Relaxed structures from a DFT study of the aqueous equilibrium [SbF(OH)5]⁻ ⇌ [SbOF(OH)4]²⁻ + H⁺

They can include metastable forms and fragments. Learned potentials proposed many of the starting structures.

A dissolved species (1 F, 5 H, 5 O and 1 Sb atoms, charge -1, singlet), relaxed in B3LYP-D4 in a continuum of water:
12
pbc="F F F"
Sb 0.088 -0.215 -0.075
F 0.98 -1.252 -1.54
O 0.283 1.329 -1.353
O -1.692 -0.757 -0.823
O 0.073 -1.872 1.043
O 1.889 0.098 0.748
O -0.864 0.914 1.293
H -0.122 2.118 -0.956
H -1.943 -0.158 -1.545
H -0.773 -2.336 0.937
H 2.298 0.876 0.335
H -0.218 1.256 1.934

A dissolved species (1 F, 5 H, 5 O and 1 Sb atoms, charge -1, singlet), relaxed in B3LYP-D4 in a continuum of water:
12
pbc="F F F"
Sb -0.068 0.132 -0.237
F 0.755 0.435 -2.039
O -0.796 -0.082 1.628
O -0.645 2.046 -0.211
O 0.327 -1.831 -0.425
O -1.827 -0.195 -1.128
O 1.784 0.557 0.429
H -0.704 -1.008 1.908
H 0.065 2.594 0.161
H 1.23 -2.013 -0.117
H -1.907 -1.132 -1.368
H 1.789 0.497 1.399

A dissolved species (1 F, 5 H, 5 O and 1 Sb atoms, charge -1, singlet), relaxed in B3LYP-D4 in a continuum of water:
12
pbc="F F F"
Sb -0.155 -0.036 -0.271
F -1.596 0.473 -1.556
O -1.573 -0.652 1.017
O -0.246 -1.842 -1.126
O 1.207 0.48 -1.649
O -0.307 1.862 0.385
O 1.344 -0.517 0.982
H 0.975 -0.862 1.812
H 0.337 2.001 1.099
H 0.422 -2.421 -0.725
H 1.43 1.42 -1.547
H -1.839 0.094 1.579

A dissolved species (1 F, 5 H, 5 O and 1 Sb atoms, charge -1, singlet), relaxed in B3LYP-D4 in a continuum of water:
12
pbc="F F F"
Sb -0.122 0.147 0.209
F -1.209 0.814 1.744
O 1 -0.466 -1.343
O -1.091 -1.611 0.337
O 0.806 1.923 0.14
O 1.207 -0.413 1.605
O -1.63 0.812 -0.934
H -0.62 -2.191 0.958
H 1.982 -0.803 1.168
H 0.32 2.52 -0.452
H -1.415 0.653 -1.868
H 0.772 -1.384 -1.564

A dissolved species with 12 outer waters (1 F, 29 H, 17 O and 1 Sb atoms, charge -1, singlet), relaxed in B3LYP-D4 in a continuum of water:
48
pbc="F F F"
Sb -0.403 -0.755 1.116
F -1.311 -0.252 2.814
O 0.468 -1.257 -0.656
O -1.454 -2.468 1.126
O 0.562 0.983 1.132
O 1.044 -1.558 2.231
O -1.985 0.094 0.209
H -0.947 -3.194 1.551
H 1.93 -1.487 1.785
H 0.158 1.651 0.524
H -1.953 -0.068 -0.759
H 0.754 -2.185 -0.64
O -3.044 -2.94 -1.017
H -3.055 -3.877 -1.259
H -2.426 -2.866 -0.243
O -0.398 3.018 -0.497
H -1.309 3.058 -0.125
H -0.484 2.58 -1.38
O -1.639 -0.973 -2.441
H -0.795 -1.166 -1.974
H -2.235 -1.686 -2.12
O 0.333 -4.155 2.583
H 0.745 -3.256 2.525
H 0.881 -4.719 2.017
O 2.852 2.397 1.583
H 2.051 1.821 1.554
H 2.552 3.219 1.131
O -2.843 2.613 0.72
H -2.601 1.665 0.566
H -3.648 2.758 0.2
O -0.443 1.654 -2.878
H 0.443 1.25 -2.726
H -1.055 0.899 -2.797
O 3.536 -1.496 1.123
H 3.736 -0.688 0.581
H 3.621 -2.238 0.506
O 4.026 0.776 -0.308
H 3.33 0.717 -1.001
H 3.673 1.43 0.344
O -4.558 -0.963 0.448
H -3.678 -0.527 0.483
H -4.36 -1.77 -0.063
O 1.949 0.408 -2.161
H 2.304 -0.109 -2.9
H 1.45 -0.246 -1.602
O 1.782 4.538 0.138
H 0.947 4.067 -0.103
H 1.499 5.303 0.661

A dissolved species (1 F, 4 H, 5 O and 1 Sb atoms, charge -2, singlet), relaxed in B3LYP-D4 in a continuum of water:
11
pbc="F F F"
Sb 0.048 0.054 -0.21
F 1.574 0.958 -1.243
O -1.398 -0.67 1.051
O -1.131 1.626 -0.767
O -0.377 -1.084 -1.682
O 1.471 -1.161 0.629
O 0.517 1.32 1.301
H -1.872 -1.374 0.581
H -1.578 1.379 -1.592
H 1.556 -1.951 0.073
H 1.191 0.903 1.858

A dissolved species (1 F, 4 H, 5 O and 1 Sb atoms, charge -2, singlet), relaxed in B3LYP-D4 in a continuum of water:
11
pbc="F F F"
Sb 0.082 -0.022 -0.018
F 0.681 0.061 -1.953
O -0.423 -1.962 -0.43
O 0.769 1.908 -0.059
O -0.454 0.006 1.815
O 1.977 -0.725 0.257
O -1.702 0.569 -0.833
H -1.348 -1.975 -0.725
H 0.632 2.271 0.83
H 2.104 -0.847 1.212
H -2.317 0.717 -0.096

A dissolved species (1 F, 4 H, 5 O and 1 Sb atoms, charge -2, singlet), relaxed in B3LYP-D4 in a continuum of water:
11
pbc="F F F"
Sb 0.024 -0.005 -0.111
F 0.45 -0.024 -2.082
O -0.644 -1.899 -0.514
O 0.803 1.886 -0.239
O -0.378 0.013 1.756
O 1.93 -0.742 0.03
O -1.768 0.729 -0.782
H -0.983 -2.264 0.319
H 0.764 2.272 0.651
H 2.111 -0.885 0.972
H -2.309 0.92 0.001

A dissolved species with 12 outer waters (1 F, 28 H, 17 O and 1 Sb atoms, charge -2, singlet), relaxed in B3LYP-D4 in a continuum of water:
47
pbc="F F F"
Sb -0.151 -0.306 -0.884
F 1.281 0.719 -1.922
O -1.578 -1.2 0.247
O -1.526 0.744 -1.92
O 0.012 -1.781 -2.125
O 1.353 -0.971 0.332
O -0.232 1.258 0.381
H -2.047 -1.864 -0.29
H -1.879 0.232 -2.683
H 1.751 -1.777 -0.062
H 0.658 1.48 0.706
O -2.378 -2.84 -2.221
H -1.414 -2.527 -2.213
H -2.349 -3.785 -2.431
O 0.736 -1.238 3.002
H 0.943 -1.186 2.036
H -0.243 -1.111 3.048
O 0.107 -1.136 -4.658
H 0.132 -1.391 -3.677
H 0.327 -1.947 -5.14
O -0.046 2.903 4.326
H -0.381 2.794 5.229
H 0.667 2.222 4.233
O -2.008 -0.818 2.885
H -2.044 0.167 2.883
H -1.935 -1.029 1.92
O -0.808 3.35 -2.321
H -0.005 3.447 -1.787
H -1.065 2.402 -2.198
O 2.828 1.192 1.238
H 2.424 0.358 0.899
H 2.582 1.214 2.189
O 1.876 1.017 3.869
H 2.506 0.814 4.576
H 1.446 0.146 3.626
O -2.596 -0.758 -4.104
H -1.692 -0.878 -4.479
H -2.702 -1.55 -3.533
O -1.887 1.931 2.462
H -1.323 1.713 1.682
H -1.262 2.307 3.124
O 2.023 -3.247 -1.311
H 1.221 -2.755 -1.685
H 1.663 -4.057 -0.921
O 2.419 2.972 -0.889
H 2.611 2.516 -0.041
H 1.985 2.256 -1.397
